Relaxed crystal structures

ThSnN (P4/nmm), relaxed in r2SCAN:
{"group": "P4/nmm", "origin": 2, "cell": {"a": 4.105, "c": 8.27}, "sites": [["Th", "2c", 0.25, 0.25, 0.1367], ["Sn", "2c", 0.25, 0.25, 0.5693], ["N", "2a", 0.75, 0.25, 0]]}

Th4N5 (R-3m), relaxed in r2SCAN:
{"group": "R-3m", "cell": {"a": 3.825, "c": 36.563}, "sites": [["Th", "6c", 0, 0, 0.2929], ["Th", "6c", 0, 0, 0.1246], ["N", "3a", 0, 0, 0], ["N", "6c", 0, 0, 0.4066], ["N", "6c", 0, 0, 0.1921]]}

Th7N8 (Fm-3m), relaxed in r2SCAN:
{"group": "Fm-3m", "cell": {"a": 10.309}, "sites": [["Th", "4b", 0.5, 0.5, 0.5], ["Th", "24d", 0, 0.25, 0.25], ["N", "24e", 0.2652, 0, 0], ["N", "8c", 0.25, 0.25, 0.25]]}

Th26N27 (Fm-3m), relaxed in r2SCAN:
{"group": "Fm-3m", "cell": {"a": 15.498}, "sites": [["Th", "48h", 0, 0.1649, 0.1649], ["Th", "24e", 0.3355, 0, 0], ["Th", "32f", 0.3333, 0.3333, 0.3333], ["N", "24e", 0.1797, 0, 0], ["N", "32f", 0.1644, 0.1644, 0.1644], ["N", "4b", 0.5, 0.5, 0.5], ["N", "48i", 0.5, 0.1683, 0.1683]]}

Th35N36 (P4/mmm), relaxed in r2SCAN:
{"group": "P4/mmm", "cell": {"a": 10.956, "c": 10.341}, "sites": [["Th", "4l", 0.3298, 0, 0], ["Th", "4j", 0.3366, 0.3366, 0], ["Th", "1b", 0, 0, 0.5], ["Th", "4m", 0.3332, 0, 0.5], ["Th", "4k", 0.3336, 0.3336, 0.5], ["Th", "8r", 0.1653, 0.1653, 0.2469], ["Th", "8t", 0.1672, 0.5, 0.2503], ["Th", "2h", 0.5, 0.5, 0.2511], ["N", "4j", 0.1804, 0.1804, 0], ["N", "4n", 0.1624, 0.5, 0], ["N", "1c", 0.5, 0.5, 0], ["N", "4k", 0.1653, 0.1653, 0.5], ["N", "4o", 0.1671, 0.5, 0.5], ["N", "1d", 0.5, 0.5, 0.5], ["N", "2g", 0, 0, 0.2662], ["N", "8s", 0.3296, 0, 0.2462], ["N", "8r", 0.3312, 0.3312, 0.2501]]}

Th5N6 (Cmcm), relaxed in r2SCAN:
{"group": "Cmcm", "cell": {"a": 3.573, "b": 12.027, "c": 17.61}, "sites": [["Th", "8f", 0, 0.137, 0.0474], ["Th", "8f", 0, 0.3996, 0.1395], ["Th", "4c", 0, 0.6565, 0.25], ["N", "4b", 0, 0.5, 0], ["N", "8f", 0, 0.7715, 0.094], ["N", "8f", 0, 0.0428, 0.1635], ["N", "4c", 0, 0.2873, 0.25]]}

Th5N6 (C2/m), relaxed in r2SCAN:
{"group": "C2/m", "cell": {"a": 12.045, "b": 3.563, "c": 17.714, "beta": 91.96}, "sites": [["Th", "4i", 0.1342, 0, 0.049], ["Th", "4i", 0.1349, 0, 0.455], ["Th", "4i", 0.3994, 0, 0.1433], ["Th", "4i", 0.3963, 0, 0.3646], ["Th", "4i", 0.6547, 0, 0.2649], ["N", "2b", 0, 0.5, 0], ["N", "2d", 0, 0.5, 0.5], ["N", "4i", 0.7844, 0, 0.0773], ["N", "4i", 0.759, 0, 0.3964], ["N", "4i", 0.0347, 0, 0.1604], ["N", "4i", 0.0444, 0, 0.3355], ["N", "4i", 0.2861, 0, 0.2496]]}

Th13N14 (P-1), relaxed in r2SCAN:
{"group": "P-1", "cell": {"a": 3.623, "b": 6.325, "c": 42.663, "alpha": 90.07, "beta": 86.56, "gamma": 72.94}, "sites": [["Th", "2i", 0.8492, 0.2752, 0.0184], ["Th", "2i", 0.5471, 0.826, 0.0552], ["Th", "2i", 0.2446, 0.3789, 0.0912], ["Th", "2i", -0.0554, 0.9292, 0.1284], ["Th", "2i", 0.6468, 0.4666, 0.1666], ["Th", "2i", 0.3325, 0.9944, 0.2096], ["Th", "2i", 0.4199, 0.4934, 0.2583], ["Th", "2i", 0.6556, 0.9692, 0.2971], ["Th", "2i", 0.8972, 0.4358, 0.3352], ["Th", "2i", 0.1421, 0.8942, 0.3715], ["Th", "2i", 0.3879, 0.3513, 0.4079], ["Th", "2i", 0.6323, 0.8118, 0.4447], ["Th", "2i", 0.8774, 0.2704, 0.4816], ["N", "1d", 0.5, 0, 0], ["N", "1f", 0.5, 0, 0.5], ["N", "2i", 0.1976, 0.5512, 0.0363], ["N", "2i", 0.8937, 0.1066, 0.073], ["N", "2i", 0.5966, 0.646, 0.1127], ["N", "2i", 0.2876, 0.2049, 0.1488], ["N", "2i", 0.0159, 0.7612, 0.1783], ["N", "2i", 0.681, 0.252, 0.2129], ["N", "2i", 0.7522, 0.766, 0.2492], ["N", "2i", 1.0325, 0.2577, 0.2818], ["N", "2i", 0.2813, 0.6954, 0.313], ["N", "2i", 0.5205, 0.1646, 0.352], ["N", "2i", 0.7637, 0.6249, 0.3905], ["N", "2i", 1.0099, 0.0814, 0.4265], ["N", "2i", 0.2554, 0.5401, 0.463]]}

Th13N14 (R-3m), relaxed in r2SCAN:
{"group": "R-3m", "cell": {"a": 3.718, "c": 116.881}, "sites": [["Th", "3a", 0, 0, 0], ["Th", "6c", 0, 0, 0.3585], ["Th", "6c", 0, 0, 0.7169], ["Th", "6c", 0, 0, 0.0754], ["Th", "6c", 0, 0, 0.4337], ["Th", "6c", 0, 0, 0.7926], ["Th", "6c", 0, 0, 0.1531], ["N", "6c", 0, 0, 0.6793], ["N", "6c", 0, 0, 0.0377], ["N", "6c", 0, 0, 0.3963], ["N", "6c", 0, 0, 0.7545], ["N", "6c", 0, 0, 0.1138], ["N", "6c", 0, 0, 0.4701], ["N", "6c", 0, 0, 0.8254]]}
